Relaxed surfaces of WTiO4 (P21/m)

Miller indices refer to the conventional cell with roughly a = 9.4 Å, b = 2.9 Å, c = 4.8 Å, beta = 90.5°. A slab's termination, or an adsorbate's site, needn't be the most stable one. Unless it was free, the lattice is the bulk crystal's, which may come from another functional.

A (10-1) slab (24 O, 6 Ti and 6 W atoms), relaxed in r2SCAN with the first 12 atoms held:
36
Lattice="2.9501 0 0 0 10.678 0 0 0 26.6256" pbc="T T F"
O 2.213 4.857 11.616
O 2.213 1.024 12.297
O 0.738 7.26 12.314
Ti 0.738 10.497 12.669
W 0.738 5.265 12.955
O 2.213 9.313 13.196
O 0.738 3.268 13.43
W 2.213 7.316 13.671
Ti 2.213 2.083 13.957
O 0.738 0.878 14.329
O 2.213 5.321 14.311
O 0.738 7.724 15.01
O 2.213 6.971 7.438
O 0.738 9.451 8.023
O 2.213 3.122 8.156
W 0.738 7.422 8.597
Ti 0.738 2.013 8.778
O 2.213 0.784 9.005
O 0.738 5.377 9.189
W 2.213 9.433 9.426
Ti 2.213 4.354 9.767
O 2.213 7.457 10.014
O 0.738 3.025 10.255
O 0.738 9.876 10.773
O 2.213 2.705 15.853
O 2.213 9.556 16.37
O 0.738 5.124 16.612
Ti 0.738 8.227 16.858
W 0.738 3.148 17.199
O 2.213 7.204 17.437
O 0.738 1.119 17.621
Ti 2.213 10.567 17.848
W 2.213 5.159 18.029
O 0.738 9.459 18.47
O 2.213 3.13 18.603
O 0.738 5.61 19.188

A (001) slab (24 O, 6 Ti and 6 W atoms), relaxed in r2SCAN with the first 14 atoms held:
36
Lattice="2.9501 0 0 0 9.4873 0 0 0 28.9552" pbc="T T F"
O 2.213 9.005 12.028
O 2.213 4.262 12.149
O 0.738 6.775 12.158
Ti 0.738 3.35 13.021
Ti 2.213 5.952 13.16
O 2.213 2.527 14.022
O 0.738 5.041 14.032
O 0.738 0.297 14.152
O 2.213 7.323 14.603
W 2.213 0.954 15.341
W 0.738 8.287 15.618
O 0.738 1.918 16.356
O 2.213 8.944 16.806
O 2.213 4.2 16.927
O 2.213 4.342 7.475
O 0.738 6.847 7.458
Ti 2.213 6.189 8.279
Ti 0.738 3.656 8.549
O 0.738 0.361 9.347
O 2.213 2.598 9.286
O 0.738 5.155 9.435
O 2.213 7.429 9.815
W 2.213 1.009 10.56
W 0.738 8.357 10.837
O 0.738 1.979 11.578
O 0.738 6.714 16.939
Ti 0.738 3.274 17.8
Ti 2.213 5.874 17.922
O 2.213 2.477 18.805
O 0.738 4.98 18.812
O 0.738 0.277 18.944
O 2.213 7.253 19.401
W 2.213 1.001 20.224
W 0.738 8.332 20.293
O 0.738 1.879 21.086
O 2.213 8.707 21.611

A (100) slab (16 O, 4 Ti and 4 W atoms), relaxed in r2SCAN with the first 12 atoms held:
24
Lattice="2.9501 0 0 0 4.7791 0 0 0 32.9097" pbc="T T F"
O 2.213 1.455 12.115
W 0.738 0.275 12.787
O 2.213 4.052 13.764
O 0.738 1.614 14.343
Ti 2.213 2.626 15.153
O 0.738 3.51 16.053
O 2.213 1.637 16.856
Ti 0.738 2.521 17.756
O 2.213 3.533 18.567
O 0.738 1.095 19.146
W 2.213 0.093 20.123
O 0.738 3.692 20.795
O 2.213 1.812 7.328
Ti 0.738 2.317 8.3
O 2.213 3.507 9.061
O 0.738 1 9.652
W 2.213 4.735 10.632
O 0.738 3.561 11.311
O 2.213 1.586 21.599
W 0.738 0.411 22.278
O 2.213 4.147 23.257
O 0.738 1.639 23.849
Ti 2.213 2.83 24.61
O 0.738 3.335 25.582

A (101) slab (24 O, 6 Ti and 6 W atoms), relaxed in r2SCAN with the first 12 atoms held:
36
Lattice="2.9501 0 0 0 10.5677 0 0 0 26.9041" pbc="T T F"
O 0.738 0.401 11.66
O 0.738 3.986 12.078
W 2.213 5.11 12.841
O 2.213 8.722 12.789
Ti 2.213 0.119 12.926
O 0.738 6.428 13.31
O 2.213 1.995 13.594
Ti 0.738 8.304 13.978
W 0.738 3.313 14.063
O 0.738 10.269 14.116
O 2.213 4.437 14.826
O 2.213 8.022 15.244
O 0.738 8.885 7.415
O 0.738 2.088 7.753
Ti 2.213 8.592 8.441
O 2.213 6.638 8.509
W 2.213 3.029 8.742
O 0.738 4.34 9.042
O 2.213 10.479 9.255
W 0.738 1.153 9.762
Ti 0.738 6.404 9.775
O 0.738 8.191 9.89
O 2.213 2.313 10.591
O 2.213 5.943 11.002
O 0.738 2.48 15.903
O 0.738 6.11 16.313
O 2.213 0.232 17.014
Ti 2.213 2.019 17.129
W 2.213 7.27 17.142
O 0.738 8.512 17.649
O 2.213 4.083 17.862
W 0.738 5.394 18.162
O 0.738 1.786 18.395
Ti 0.738 10.399 18.463
O 2.213 6.335 19.152
O 2.213 10.106 19.489
